Relaxed structures from a DFT study of Si substituting for Al at the Σ5 (210)[001] symmetric tilt grain boundary in CsCl-type RuAl

They can include metastable forms and reference structures, such as a clean host or a free molecule. Learned potentials proposed many of the starting structures, and made any amorphous part.

A slab (Al101Ru102Si, net moment 1.7 μB), relaxed in r2SCAN with the first 36 atoms held:
204
Lattice="8.9491 0 0 0 13.3405 0 0 0 34.93" pbc="T T F"
Al 1.495 3.651 14.6
Al 4.478 3.651 14.6
Al 7.461 3.651 14.6
Ru 0.003 8.196 14.879
Ru 2.986 8.196 14.879
Ru 5.969 8.196 14.879
Ru 0.003 1.522 14.97
Ru 2.986 1.522 14.97
Ru 5.969 1.522 14.97
Al 1.495 12.817 15.51
Al 4.478 12.817 15.51
Al 7.461 12.817 15.51
Ru 1.495 6.225 15.707
Ru 4.478 6.225 15.707
Ru 7.461 6.225 15.707
Ru 0.003 10.901 16.637
Ru 2.986 10.901 16.637
Ru 5.969 10.901 16.637
Al 1.495 8.833 16.731
Al 4.478 8.833 16.731
Al 7.461 8.833 16.731
Al 1.495 2.046 16.805
Al 4.478 2.046 16.805
Al 7.461 2.046 16.805
Ru 0.003 4.036 16.999
Ru 2.986 4.036 16.999
Ru 5.969 4.036 16.999
Al 1.495 5.83 18.106
Al 4.478 5.83 18.106
Al 7.461 5.83 18.106
Al 1.495 12.474 18.094
Al 4.478 12.474 18.094
Al 7.461 12.474 18.094
Ru 0.003 7.904 18.471
Ru 2.986 7.904 18.471
Ru 5.969 7.904 18.471
Al 4.509 0.71 6.537
Al 7.429 0.71 6.537
Al 1.494 7.341 6.499
Al 4.48 7.343 6.501
Al 7.459 7.343 6.501
Si 1.494 0.61 6.707
Ru 0 5.455 7.014
Ru 2.989 5.455 7.014
Ru 5.969 5.454 7.018
Ru 5.969 12.149 7.016
Ru 0.01 12.179 7.017
Ru 2.979 12.179 7.017
Al 1.494 3.547 7.728
Al 4.474 3.531 7.731
Al 7.465 3.531 7.731
Al 1.495 10.212 7.699
Al 4.483 10.203 7.71
Al 7.456 10.204 7.71
Ru 0.018 1.56 8.298
Ru 2.97 1.56 8.298
Ru 5.969 1.574 8.334
Ru 0.004 8.227 8.272
Ru 2.985 8.227 8.272
Ru 5.969 8.222 8.277
Al 1.495 6.177 8.999
Al 4.475 6.177 9.001
Al 7.464 6.177 9.001
Al 4.481 12.859 9.023
Al 7.457 12.859 9.024
Al 1.495 12.839 9.067
Ru 0.004 4.181 9.699
Ru 2.985 4.181 9.699
Ru 5.969 4.187 9.699
Ru -0.001 10.865 9.674
Ru 2.99 10.865 9.674
Ru 5.969 10.867 9.68
Al 1.495 8.878 10.322
Al 4.478 8.875 10.324
Al 7.461 8.875 10.324
Al 1.495 2.232 10.418
Al 4.481 2.236 10.426
Al 7.458 2.236 10.426
Ru -0.001 0.229 10.999
Ru 2.991 0.229 10.999
Ru 5.97 0.223 10.999
Ru 0.004 6.861 10.973
Ru 2.986 6.861 10.973
Ru 5.97 6.861 10.974
Al 1.495 4.876 11.647
Al 4.477 4.877 11.647
Al 7.462 4.877 11.647
Al 1.495 11.548 11.643
Al 4.477 11.548 11.644
Al 7.462 11.548 11.644
Ru 0.004 9.559 12.337
Ru 2.986 9.559 12.337
Ru 5.97 9.559 12.339
Ru 0.005 2.963 12.469
Ru 2.986 2.963 12.469
Ru 5.97 2.965 12.472
Al 1.495 7.553 12.891
Al 4.477 7.553 12.891
Al 7.462 7.553 12.891
Al 1.495 0.891 12.955
Al 4.479 0.892 12.958
Al 7.46 0.892 12.958
Ru 0.004 12.207 13.645
Ru 2.986 12.207 13.645
Ru 5.969 12.207 13.646
Ru 0.004 5.591 13.729
Ru 2.986 5.591 13.729
Ru 5.97 5.591 13.729
Al 1.495 10.282 14.361
Al 4.477 10.283 14.362
Al 7.461 10.283 14.362
Ru 0.003 1.187 18.533
Ru 2.986 1.186 18.533
Ru 5.969 1.187 18.533
Al 1.495 3.24 19.198
Al 4.478 3.24 19.197
Al 7.461 3.24 19.197
Al 1.495 9.862 19.256
Al 4.478 9.863 19.254
Al 7.461 9.863 19.254
Ru 0.004 5.191 19.944
Ru 2.987 5.19 19.944
Ru 5.97 5.19 19.943
Ru 0.004 11.814 19.919
Ru 2.986 11.814 19.919
Ru 5.97 11.814 19.918
Al 1.495 0.504 20.577
Al 4.478 0.503 20.577
Al 7.461 0.504 20.577
Al 1.495 7.21 20.563
Al 4.478 7.21 20.562
Al 7.461 7.21 20.562
Ru 0.003 2.505 21.189
Ru 2.986 2.505 21.188
Ru 5.97 2.506 21.188
Ru 0.002 9.169 21.229
Ru 2.989 9.169 21.229
Ru 5.97 9.168 21.23
Al 1.495 4.488 21.914
Al 4.479 4.487 21.914
Al 7.46 4.487 21.914
Al 1.495 11.144 21.946
Al 4.479 11.144 21.946
Al 7.461 11.144 21.946
Ru 0.002 6.517 22.576
Ru 2.988 6.516 22.575
Ru 5.97 6.516 22.573
Ru 0.004 13.147 22.566
Ru 2.986 13.147 22.566
Ru 5.97 13.147 22.566
Al 1.495 1.827 23.182
Al 4.48 1.827 23.181
Al 7.459 1.827 23.181
Al 1.496 8.498 23.22
Al 4.483 8.495 23.232
Al 7.457 8.495 23.232
Ru 0.001 3.82 23.885
Ru 2.988 3.82 23.885
Ru 5.969 3.822 23.887
Ru 0.004 10.452 23.942
Ru 2.987 10.453 23.942
Ru 5.97 10.454 23.944
Al 1.496 5.826 24.502
Al 4.482 5.831 24.51
Al 7.457 5.831 24.51
Al 1.495 12.466 24.57
Al 4.479 12.463 24.568
Al 7.461 12.463 24.568
Ru 0.001 1.121 25.17
Ru 2.991 1.12 25.17
Ru 5.97 1.118 25.172
Ru 0.014 7.796 25.362
Ru 2.977 7.796 25.363
Ru 5.97 7.791 25.382
Al 1.496 3.06 25.828
Al 4.488 3.072 25.835
Al 7.451 3.072 25.834
Al 1.496 9.877 25.922
Al 4.478 9.861 25.924
Al 7.463 9.862 25.924
Ru 0.008 5.102 26.471
Ru 2.983 5.104 26.472
Ru 5.97 5.136 26.498
Ru 0.001 11.911 26.662
Ru 2.992 11.91 26.662
Ru 5.971 11.903 26.663
Al 1.496 0.567 27.178
Al 4.482 0.569 27.184
Al 7.458 0.569 27.184
Ru 1.494 7.078 27.326
Ru 4.42 7.084 27.335
Ru 7.522 7.084 27.333
Ru 0.005 2.545 27.847
Ru 2.987 2.545 27.849
Ru 5.97 2.547 27.858
Ru 0.021 9.134 27.89
Ru 2.971 9.133 27.89
Ru 5.971 9.09 27.878
Al 1.496 4.474 28.375
Al 4.473 4.477 28.381
Al 7.468 4.477 28.381
Al 4.485 11.037 28.425
Al 7.456 11.037 28.426
Al 1.496 11.072 28.432

A slab (Al101Ru102Si, net moment 1.6 μB), relaxed in r2SCAN with the first 36 atoms held:
204
Lattice="8.9491 0 0 0 13.3405 0 0 0 34.93" pbc="T T F"
Al 1.495 3.651 14.6
Al 4.478 3.651 14.6
Al 7.461 3.651 14.6
Ru 0.003 8.196 14.879
Ru 2.986 8.196 14.879
Ru 5.969 8.196 14.879
Ru 0.003 1.522 14.97
Ru 2.986 1.522 14.97
Ru 5.969 1.522 14.97
Al 1.495 12.817 15.51
Al 4.478 12.817 15.51
Al 7.461 12.817 15.51
Ru 1.495 6.225 15.707
Ru 4.478 6.225 15.707
Ru 7.461 6.225 15.707
Ru 0.003 10.901 16.637
Ru 2.986 10.901 16.637
Ru 5.969 10.901 16.637
Al 1.495 8.833 16.731
Al 4.478 8.833 16.731
Al 7.461 8.833 16.731
Al 1.495 2.046 16.805
Al 4.478 2.046 16.805
Al 7.461 2.046 16.805
Ru 0.003 4.036 16.999
Ru 2.986 4.036 16.999
Ru 5.969 4.036 16.999
Al 1.495 5.83 18.106
Al 4.478 5.83 18.106
Al 7.461 5.83 18.106
Al 1.495 12.474 18.094
Al 4.478 12.474 18.094
Al 7.461 12.474 18.094
Ru 0.003 7.904 18.471
Ru 2.986 7.904 18.471
Ru 5.969 7.904 18.471
Al 1.494 0.7 6.54
Al 4.478 0.7 6.54
Al 7.461 0.7 6.54
Al 1.495 7.336 6.501
Al 4.478 7.336 6.501
Al 7.461 7.336 6.501
Ru 0.003 5.449 7.019
Ru 2.986 5.449 7.019
Ru 5.969 5.449 7.019
Ru 0.003 12.149 7.021
Ru 2.986 12.149 7.021
Ru 5.969 12.149 7.021
Al 1.495 3.527 7.738
Al 4.478 3.527 7.738
Al 7.461 3.527 7.738
Al 1.495 10.204 7.707
Al 4.478 10.204 7.707
Al 7.461 10.204 7.707
Ru 0.003 1.567 8.327
Ru 2.986 1.567 8.327
Ru 5.969 1.567 8.327
Ru 0.003 8.225 8.272
Ru 2.986 8.225 8.272
Ru 5.969 8.225 8.272
Al 1.495 6.178 9.002
Al 4.478 6.178 9.002
Al 7.461 6.178 9.002
Al 1.495 12.86 9.025
Al 4.478 12.86 9.025
Al 7.461 12.86 9.025
Ru 0.003 4.186 9.704
Ru 2.986 4.186 9.704
Ru 5.969 4.186 9.704
Ru 0.003 10.868 9.675
Ru 2.986 10.868 9.675
Ru 5.969 10.868 9.675
Al 1.495 8.878 10.322
Al 4.478 8.878 10.322
Al 7.461 8.878 10.322
Al 1.495 2.233 10.421
Al 4.478 2.233 10.421
Al 7.461 2.233 10.421
Ru 0.004 0.225 11
Ru 2.986 0.225 11
Ru 5.97 0.225 11
Ru 0.004 6.862 10.974
Ru 2.987 6.862 10.974
Ru 5.97 6.863 10.974
Al 1.495 4.878 11.65
Al 4.478 4.878 11.65
Al 7.461 4.878 11.65
Al 1.495 11.549 11.641
Al 4.478 11.549 11.641
Al 7.461 11.549 11.641
Ru 0.003 9.561 12.336
Ru 2.986 9.561 12.336
Ru 5.97 9.561 12.336
Ru 0.004 2.963 12.469
Ru 2.987 2.963 12.469
Ru 5.97 2.963 12.469
Al 1.495 7.555 12.891
Al 4.478 7.555 12.891
Al 7.461 7.555 12.891
Al 1.495 0.892 12.957
Al 4.478 0.892 12.957
Al 7.461 0.892 12.957
Ru 0.003 12.207 13.645
Ru 2.986 12.207 13.645
Ru 5.969 12.207 13.645
Ru 0.004 5.592 13.73
Ru 2.987 5.592 13.73
Ru 5.97 5.592 13.729
Al 1.495 10.282 14.361
Al 4.478 10.282 14.361
Al 7.461 10.282 14.361
Ru 0.003 1.186 18.532
Ru 2.986 1.186 18.532
Ru 5.969 1.187 18.532
Al 1.495 3.242 19.193
Al 4.477 3.242 19.194
Al 7.462 3.242 19.193
Al 1.495 9.861 19.258
Al 4.478 9.861 19.256
Al 7.461 9.861 19.255
Ru 0.004 5.192 19.946
Ru 2.986 5.192 19.946
Ru 5.97 5.191 19.945
Ru 0.003 11.812 19.917
Ru 2.987 11.812 19.917
Ru 5.97 11.812 19.917
Al 1.495 0.502 20.576
Al 4.479 0.503 20.574
Al 7.46 0.503 20.574
Al 1.495 7.211 20.566
Al 4.478 7.21 20.564
Al 7.461 7.21 20.564
Ru 0.005 2.507 21.181
Ru 2.985 2.507 21.181
Ru 5.969 2.508 21.18
Ru 0.002 9.168 21.234
Ru 2.988 9.168 21.234
Ru 5.97 9.167 21.232
Al 1.495 4.488 21.918
Al 4.48 4.489 21.916
Al 7.459 4.489 21.916
Al 1.495 11.144 21.945
Al 4.48 11.142 21.948
Al 7.46 11.142 21.947
Ru 0.002 6.518 22.579
Ru 2.988 6.518 22.58
Ru 5.97 6.517 22.578
Ru 0 13.146 22.561
Ru 2.99 13.146 22.561
Ru 5.97 13.145 22.564
Al 1.495 1.826 23.172
Al 4.481 1.832 23.164
Al 7.458 1.832 23.164
Al 1.495 8.497 23.227
Al 4.482 8.495 23.237
Al 7.458 8.495 23.237
Ru 2.993 3.816 23.883
Ru 5.969 3.822 23.893
Ru 8.946 3.816 23.883
Ru 5.97 10.452 23.947
Ru 0.005 10.455 23.95
Ru 2.986 10.455 23.951
Al 1.495 5.82 24.506
Al 4.482 5.828 24.518
Al 7.458 5.828 24.517
Al 1.495 12.458 24.544
Al 4.474 12.459 24.572
Al 7.466 12.459 24.572
Ru 5.97 1.117 25.147
Ru 0.008 1.115 25.167
Ru 2.983 1.115 25.167
Ru 0.016 7.793 25.371
Ru 2.975 7.793 25.37
Ru 5.97 7.791 25.385
Al 1.496 3.076 25.804
Al 4.486 3.064 25.84
Al 7.454 3.064 25.84
Al 1.496 9.892 25.935
Al 4.468 9.865 25.927
Al 7.472 9.865 25.927
Ru 0.011 5.096 26.486
Ru 2.98 5.095 26.486
Ru 5.97 5.13 26.516
Ru 5.971 11.886 26.651
Ru 0.034 11.975 26.702
Ru 2.959 11.975 26.702
Si 1.496 0.6 27.026
Al 4.529 0.556 27.168
Al 7.412 0.556 27.168
Ru 1.496 7.078 27.332
Ru 4.425 7.083 27.334
Ru 7.514 7.083 27.334
Ru 0.037 2.437 27.816
Ru 2.954 2.437 27.816
Ru 5.97 2.529 27.861
Ru 0.015 9.139 27.888
Ru 2.977 9.14 27.889
Ru 5.97 9.095 27.877
Al 1.496 4.393 28.359
Al 4.447 4.415 28.369
Al 7.494 4.414 28.369
Al 4.482 11.045 28.424
Al 7.46 11.045 28.424
Al 1.496 11.045 28.468

A slab (Al101Ru102Si, net moment 1.4 μB), relaxed in r2SCAN with the first 36 atoms held:
204
Lattice="8.9491 0 0 0 13.3405 0 0 0 34.93" pbc="T T F"
Al 1.495 3.651 14.6
Al 4.478 3.651 14.6
Al 7.461 3.651 14.6
Ru 0.003 8.196 14.879
Ru 2.986 8.196 14.879
Ru 5.969 8.196 14.879
Ru 0.003 1.522 14.97
Ru 2.986 1.522 14.97
Ru 5.969 1.522 14.97
Al 1.495 12.817 15.51
Al 4.478 12.817 15.51
Al 7.461 12.817 15.51
Ru 1.495 6.225 15.707
Ru 4.478 6.225 15.707
Ru 7.461 6.225 15.707
Ru 0.003 10.901 16.637
Ru 2.986 10.901 16.637
Ru 5.969 10.901 16.637
Al 1.495 8.833 16.731
Al 4.478 8.833 16.731
Al 7.461 8.833 16.731
Al 1.495 2.046 16.805
Al 4.478 2.046 16.805
Al 7.461 2.046 16.805
Ru 0.003 4.036 16.999
Ru 2.986 4.036 16.999
Ru 5.969 4.036 16.999
Al 1.495 5.83 18.106
Al 4.478 5.83 18.106
Al 7.461 5.83 18.106
Al 1.495 12.474 18.094
Al 4.478 12.474 18.094
Al 7.461 12.474 18.094
Ru 0.003 7.904 18.471
Ru 2.986 7.904 18.471
Ru 5.969 7.904 18.471
Al 1.494 0.699 6.54
Al 4.478 0.7 6.54
Al 7.461 0.699 6.54
Al 1.495 7.336 6.501
Al 4.478 7.336 6.501
Al 7.461 7.336 6.501
Ru 0.003 5.449 7.019
Ru 2.986 5.449 7.019
Ru 5.969 5.449 7.019
Ru 0.003 12.149 7.021
Ru 2.986 12.149 7.021
Ru 5.969 12.149 7.021
Al 1.495 3.527 7.738
Al 4.478 3.527 7.738
Al 7.461 3.527 7.738
Al 1.495 10.204 7.706
Al 4.478 10.204 7.706
Al 7.461 10.204 7.706
Ru 0.003 1.567 8.327
Ru 2.986 1.567 8.327
Ru 5.969 1.567 8.327
Ru 0.003 8.225 8.272
Ru 2.986 8.225 8.272
Ru 5.969 8.225 8.272
Al 1.495 6.177 9.002
Al 4.478 6.177 9.002
Al 7.461 6.177 9.002
Al 1.495 12.86 9.025
Al 4.478 12.86 9.025
Al 7.461 12.86 9.025
Ru 0.003 4.186 9.704
Ru 2.986 4.186 9.704
Ru 5.969 4.186 9.704
Ru 0.003 10.868 9.674
Ru 2.986 10.868 9.674
Ru 5.969 10.868 9.674
Al 1.495 8.878 10.322
Al 4.478 8.878 10.322
Al 7.461 8.878 10.322
Al 1.495 2.233 10.421
Al 4.478 2.233 10.421
Al 7.461 2.233 10.421
Ru 0.004 0.225 11
Ru 2.986 0.225 11
Ru 5.97 0.225 11
Ru 0.004 6.862 10.974
Ru 2.987 6.862 10.974
Ru 5.97 6.862 10.974
Al 1.495 4.878 11.65
Al 4.478 4.878 11.65
Al 7.461 4.878 11.65
Al 1.495 11.549 11.64
Al 4.478 11.549 11.64
Al 7.461 11.549 11.64
Ru 0.004 9.561 12.336
Ru 2.986 9.561 12.336
Ru 5.97 9.561 12.336
Ru 0.004 2.963 12.469
Ru 2.987 2.963 12.469
Ru 5.97 2.963 12.469
Al 1.495 7.555 12.891
Al 4.478 7.555 12.891
Al 7.461 7.555 12.891
Al 1.495 0.892 12.957
Al 4.478 0.892 12.957
Al 7.461 0.892 12.957
Ru 0.003 12.207 13.645
Ru 2.986 12.207 13.645
Ru 5.969 12.207 13.645
Ru 0.003 5.592 13.73
Ru 2.987 5.592 13.73
Ru 5.97 5.592 13.73
Al 1.495 10.282 14.361
Al 4.478 10.282 14.361
Al 7.461 10.282 14.361
Ru 0.003 1.187 18.533
Ru 2.986 1.187 18.533
Ru 5.969 1.187 18.533
Al 1.495 3.239 19.198
Al 4.478 3.239 19.199
Al 7.461 3.239 19.199
Al 1.495 9.863 19.255
Al 4.478 9.864 19.253
Al 7.46 9.864 19.253
Ru 0.004 5.19 19.944
Ru 2.987 5.19 19.944
Ru 5.97 5.19 19.943
Ru 0.003 11.814 19.918
Ru 2.987 11.814 19.918
Ru 5.97 11.814 19.917
Al 1.495 0.504 20.577
Al 4.477 0.504 20.577
Al 7.462 0.504 20.577
Al 1.495 7.211 20.563
Al 4.478 7.21 20.562
Al 7.462 7.21 20.562
Ru 0.004 2.505 21.191
Ru 2.986 2.505 21.191
Ru 5.969 2.505 21.19
Ru 0.001 9.17 21.229
Ru 2.989 9.17 21.229
Ru 5.97 9.168 21.229
Al 1.495 4.487 21.915
Al 4.478 4.487 21.915
Al 7.461 4.487 21.915
Al 1.495 11.145 21.944
Al 4.481 11.146 21.943
Al 7.458 11.146 21.944
Ru 0.003 6.516 22.576
Ru 2.988 6.516 22.576
Ru 5.97 6.515 22.571
Ru 0.005 13.147 22.566
Ru 2.986 13.147 22.566
Ru 5.97 13.149 22.564
Al 1.495 1.825 23.187
Al 4.479 1.825 23.186
Al 7.46 1.825 23.186
Al 1.495 8.499 23.217
Al 4.483 8.495 23.23
Al 7.457 8.495 23.23
Ru 0.001 3.819 23.887
Ru 2.988 3.819 23.887
Ru 5.969 3.82 23.887
Ru 0 10.458 23.939
Ru 2.991 10.457 23.939
Ru 5.97 10.453 23.945
Al 1.495 5.826 24.503
Al 4.485 5.829 24.508
Al 7.455 5.829 24.508
Al 1.496 12.466 24.571
Al 4.481 12.465 24.563
Al 7.459 12.465 24.563
Ru 0 1.114 25.177
Ru 2.991 1.114 25.177
Ru 5.97 1.117 25.178
Ru 0.011 7.792 25.359
Ru 2.981 7.792 25.359
Ru 5.97 7.791 25.375
Al 1.495 3.06 25.828
Al 4.49 3.07 25.835
Al 7.45 3.07 25.835
Al 1.496 9.853 25.879
Al 4.478 9.859 25.926
Al 7.462 9.859 25.926
Ru 0.007 5.104 26.472
Ru 2.985 5.104 26.472
Ru 5.97 5.14 26.5
Ru 0.017 11.909 26.691
Ru 2.975 11.909 26.691
Ru 5.971 11.908 26.656
Al 1.496 0.594 27.187
Al 4.481 0.575 27.194
Al 7.46 0.574 27.194
Ru 1.496 7.075 27.322
Ru 4.419 7.088 27.33
Ru 7.52 7.088 27.33
Ru 2.992 2.555 27.851
Ru 5.97 2.555 27.862
Ru 8.948 2.555 27.851
Ru 5.97 9.088 27.882
Ru 0.038 9.16 27.891
Ru 2.954 9.16 27.891
Si 1.496 10.982 28.262
Al 1.496 4.478 28.377
Al 4.476 4.488 28.385
Al 7.465 4.488 28.385
Al 4.512 11.036 28.424
Al 7.429 11.036 28.424

A slab (Al101Ru102Si, net moment 1.8 μB), relaxed in r2SCAN with the first 36 atoms held:
204
Lattice="8.9491 0 0 0 13.3405 0 0 0 34.93" pbc="T T F"
Al 1.495 3.651 14.6
Al 4.478 3.651 14.6
Al 7.461 3.651 14.6
Ru 0.003 8.196 14.879
Ru 2.986 8.196 14.879
Ru 5.969 8.196 14.879
Ru 0.003 1.522 14.97
Ru 2.986 1.522 14.97
Ru 5.969 1.522 14.97
Al 1.495 12.817 15.51
Al 4.478 12.817 15.51
Al 7.461 12.817 15.51
Ru 1.495 6.225 15.707
Ru 4.478 6.225 15.707
Ru 7.461 6.225 15.707
Ru 0.003 10.901 16.637
Ru 2.986 10.901 16.637
Ru 5.969 10.901 16.637
Al 1.495 8.833 16.731
Al 4.478 8.833 16.731
Al 7.461 8.833 16.731
Al 1.495 2.046 16.805
Al 4.478 2.046 16.805
Al 7.461 2.046 16.805
Ru 0.003 4.036 16.999
Ru 2.986 4.036 16.999
Ru 5.969 4.036 16.999
Al 1.495 5.83 18.106
Al 4.478 5.83 18.106
Al 7.461 5.83 18.106
Al 1.495 12.474 18.094
Al 4.478 12.474 18.094
Al 7.461 12.474 18.094
Ru 0.003 7.904 18.471
Ru 2.986 7.904 18.471
Ru 5.969 7.904 18.471
Al 1.495 0.7 6.54
Al 4.478 0.7 6.54
Al 7.461 0.7 6.54
Al 1.495 7.336 6.501
Al 4.478 7.336 6.501
Al 7.461 7.336 6.501
Ru 0.003 5.449 7.019
Ru 2.986 5.449 7.019
Ru 5.969 5.449 7.019
Ru 0.003 12.149 7.021
Ru 2.986 12.149 7.021
Ru 5.969 12.149 7.021
Al 1.495 3.527 7.737
Al 4.478 3.527 7.737
Al 7.461 3.527 7.737
Al 1.495 10.204 7.706
Al 4.478 10.204 7.706
Al 7.461 10.204 7.706
Ru 0.003 1.567 8.327
Ru 2.986 1.567 8.327
Ru 5.969 1.567 8.327
Ru 0.003 8.225 8.272
Ru 2.986 8.225 8.272
Ru 5.969 8.225 8.272
Al 1.495 6.178 9.002
Al 4.478 6.178 9.002
Al 7.461 6.178 9.002
Al 1.495 12.86 9.025
Al 4.478 12.86 9.025
Al 7.461 12.86 9.025
Ru 0.003 4.186 9.704
Ru 2.986 4.186 9.704
Ru 5.969 4.186 9.704
Ru 0.003 10.868 9.674
Ru 2.986 10.868 9.674
Ru 5.969 10.868 9.674
Al 1.495 8.878 10.322
Al 4.478 8.878 10.322
Al 7.461 8.878 10.322
Al 1.495 2.233 10.421
Al 4.478 2.233 10.421
Al 7.461 2.233 10.421
Ru 0.004 0.225 11
Ru 2.986 0.225 11
Ru 5.97 0.225 11
Ru 0.004 6.863 10.974
Ru 2.987 6.863 10.974
Ru 5.97 6.863 10.974
Al 1.495 4.878 11.65
Al 4.478 4.878 11.65
Al 7.461 4.878 11.65
Al 1.495 11.549 11.64
Al 4.478 11.549 11.64
Al 7.461 11.549 11.64
Ru 0.004 9.561 12.336
Ru 2.987 9.561 12.336
Ru 5.97 9.561 12.336
Ru 0.004 2.963 12.469
Ru 2.987 2.963 12.469
Ru 5.97 2.963 12.469
Al 1.495 7.555 12.891
Al 4.478 7.555 12.891
Al 7.461 7.556 12.891
Al 1.495 0.892 12.957
Al 4.478 0.892 12.957
Al 7.461 0.892 12.957
Ru 0.003 12.207 13.645
Ru 2.986 12.207 13.645
Ru 5.969 12.207 13.645
Ru 0.003 5.592 13.73
Ru 2.987 5.592 13.73
Ru 5.97 5.592 13.73
Al 1.495 10.282 14.361
Al 4.478 10.282 14.361
Al 7.461 10.282 14.361
Ru 0.003 1.187 18.534
Ru 2.986 1.187 18.534
Ru 5.969 1.186 18.533
Al 1.495 3.239 19.198
Al 4.479 3.239 19.197
Al 7.46 3.239 19.197
Al 1.495 9.863 19.256
Al 4.478 9.864 19.253
Al 7.461 9.864 19.253
Ru 0.004 5.189 19.944
Ru 2.986 5.189 19.944
Ru 5.97 5.188 19.946
Ru 0.004 11.814 19.918
Ru 2.986 11.814 19.918
Ru 5.97 11.814 19.918
Al 1.495 0.503 20.577
Al 4.479 0.504 20.577
Al 7.46 0.504 20.577
Al 1.495 7.21 20.562
Al 4.48 7.21 20.56
Al 7.46 7.21 20.56
Ru 0.002 2.507 21.19
Ru 2.988 2.507 21.19
Ru 5.969 2.507 21.191
Ru 0.001 9.168 21.229
Ru 2.99 9.168 21.229
Ru 5.97 9.169 21.23
Al 1.495 4.485 21.919
Al 4.471 4.484 21.919
Al 7.468 4.484 21.919
Al 1.495 11.144 21.945
Al 4.48 11.144 21.944
Al 7.46 11.144 21.944
Ru 2.992 6.513 22.569
Ru 5.97 6.513 22.57
Ru 8.948 6.513 22.57
Ru 0.001 13.145 22.567
Ru 2.989 13.145 22.567
Ru 5.97 13.149 22.567
Al 1.495 1.809 23.156
Al 4.475 1.828 23.186
Al 7.465 1.828 23.186
Al 1.495 8.498 23.214
Al 4.486 8.494 23.234
Al 7.454 8.494 23.234
Ru 0.033 3.806 23.921
Ru 2.957 3.806 23.921
Ru 5.969 3.823 23.877
Ru 0.004 10.453 23.939
Ru 2.987 10.453 23.939
Ru 5.97 10.459 23.942
Al 4.482 5.827 24.505
Al 7.458 5.827 24.505
Al 1.495 5.862 24.479
Al 1.496 12.474 24.57
Al 4.471 12.468 24.569
Al 7.469 12.468 24.569
Ru 5.97 1.107 25.171
Ru 0.024 1.159 25.18
Ru 2.967 1.159 25.18
Ru 0.013 7.796 25.359
Ru 2.978 7.796 25.359
Ru 5.97 7.785 25.386
Si 1.496 3.043 25.798
Al 4.53 3.073 25.828
Al 7.411 3.074 25.828
Al 1.496 9.876 25.915
Al 4.484 9.861 25.921
Al 7.457 9.86 25.921
Ru 0.036 5.077 26.439
Ru 2.956 5.077 26.438
Ru 5.97 5.144 26.494
Ru 2.996 11.907 26.653
Ru 5.971 11.915 26.665
Ru 8.946 11.906 26.653
Al 1.496 0.531 27.185
Al 4.465 0.585 27.189
Al 7.476 0.585 27.189
Ru 1.497 7.069 27.325
Ru 4.392 7.069 27.333
Ru 7.547 7.069 27.333
Ru 0.063 2.584 27.77
Ru 2.929 2.584 27.77
Ru 5.971 2.549 27.864
Ru 0.023 9.129 27.884
Ru 2.97 9.13 27.884
Ru 5.971 9.069 27.871
Al 4.46 4.474 28.364
Al 7.481 4.474 28.364
Al 1.496 4.554 28.406
Al 4.492 11.028 28.418
Al 7.45 11.028 28.418
Al 1.496 11.069 28.423
